Tetragonal BaSrLa2Ti4O12 from first principles

BaSrLa2Ti4O12 was derived from BaLaTi2O6 (P4/mmm; itself a constructed crystal) by replacing 50% of the Ba by Sr in an ordered pattern.

Method
Structure relaxed by r2SCAN in the program VASP. Relaxed separately: the machine-learned potential SevenNet-0.

Computing times, on virtual CPUs of a shared Intel Xeon server
Method | k-points | One run
r2SCAN (VASP) | 6×6×6 | not given
r2SCAN (GPAW) | 6×6×6 | 55 min on 8 CPUs
MS1 (VASP) | 6×6×6 | not given
SevenNet-0 | n/a | under 1 s on 1 CPU
PBEsol+DMFT (w2dynamics) | 6×6×6 | not given
One run is the wall time to compute the 20-atom cell from scratch, at fixed geometry with those k-points, plus any analysis of its bands, orbitals and charges, which differs between methods. DMFT's k-points and times are for primitive cells, which can have fewer atoms, and one run covers its bands and all the iterations of its loop.

The density of states is a broadened average over interpolated bands, and can be 20% or more from the value at the Fermi level itself. The k-mesh alone can make changes of about 3% in the density of states, so its trend here is hardly resolved.

Structure
The crystal is tetragonal (I4/mmm). Its primitive cell in POSCAR format:
BaSrLa2Ti4O12
1.0
-3.9538 3.9538 0
-3.9538 -3.9538 0
3.9538 0 7.8759
O Ti Sr Ba La
12 4 1 1 2
Direct
0 0.5 0
0.5 0 0
0.25 0.75 0.5
0.75 0.25 0.5
0.3797 0.8841 0.2638
0.8841 0.3797 0.2638
0.6203 0.1159 0.7362
0.1159 0.6203 0.7362
0.8841 0.8841 0.2638
0.3797 0.3797 0.2638
0.1159 0.1159 0.7362
0.6203 0.6203 0.7362
0.1255 0.6255 0.251
0.6255 0.1255 0.251
0.3745 0.8745 0.749
0.8745 0.3745 0.749
0 0 0
0.5 0.5 0
0.2483 0.2483 0.4966
0.7517 0.7517 0.5034

Properties
Formation energy (eV/atom): r2SCAN gives −3.551, SevenNet-0 gives −3.233
Volume per atom (Å³): r2SCAN gives 12.31, SevenNet-0 gives 12.58
Density of states within 0.4 eV of E_F (states/eV per atom): r2SCAN gives 0.28

It has no band gap in r2SCAN, and the states at the Fermi level are mainly Ti d. Dynamical mean-field theory (PBEsol+DMFT in w2dynamics; U = 4.6 eV and J = 0.57 eV on Ti d; a static U of 8 eV on O p; no 4f states) describes the paramagnet at 600 K. Such results depend on U and J, and some true Mott insulators stay metals. The paramagnet is a Fermi liquid. It has a mass enhancement of 1.4 and no large unscreened d moment.

Stability
At 0 K, SevenNet-0 finds it unstable, with imaginary vibration at the zone centre (down to 100i cm⁻¹).